Relaxed crystal structures

HfO2 (Pnma), relaxed in r2SCAN:
{"group": "Pnma", "cell": {"a": 7.641, "b": 3.41, "c": 5.382}, "sites": [["Hf", "4c", 0.1689, 0.25, 0.1443], ["O", "4c", 0.3564, 0.25, 0.8694], ["O", "4c", 0.3906, 0.25, 0.3903]]}

CeHfO4 (I41/a), relaxed in r2SCAN:
{"group": "I4_1/a", "origin": 2, "cell": {"a": 5.273, "c": 10.751}, "sites": [["Hf", "4a", 0, 0.25, 0.125], ["Ce", "4b", 0, 0.25, 0.625], ["O", "16f", 0.2168, 0.0077, 0.2279]]}

CeHfO4 (C2/c), relaxed in r2SCAN:
{"group": "I2/a", "cell": {"a": 5.4, "b": 10.942, "c": 5.212, "beta": 95.3}, "sites": [["Hf", "4e", 0.25, 0.1505, 0], ["Ce", "4e", 0.25, 0.6155, 0], ["O", "8f", 0.0085, 0.2252, 0.2421], ["O", "8f", 0.4246, 0.0309, 0.2525]]}

HfO2 (P21/c), relaxed in r2SCANh:
{"group": "P2_1/c", "cell": {"a": 8.163, "b": 5.054, "c": 5.355, "beta": 109.82}, "sites": [["Hf", "4e", 0.1779, 0.0235, 0.2643], ["Hf", "2b", 0.5, 0, 0], ["O", "4e", 0.0392, 0.2962, 0.3898], ["O", "4e", 0.2935, 0.7191, 0.5266], ["O", "4e", 0.3652, 0.2241, 0.6589]]}
